Relaxed crystal structures

Mn2Pb (Cmcm), relaxed in r2SCAN:
{"group": "Cmcm", "cell": {"a": 4.767, "b": 8.449, "c": 5.783}, "sites": [["Mn", "4a", 0, 0, 0], ["Mn", "4c", 0, 0.3457, 0.25], ["Pb", "4c", 0, 0.6721, 0.25]]}
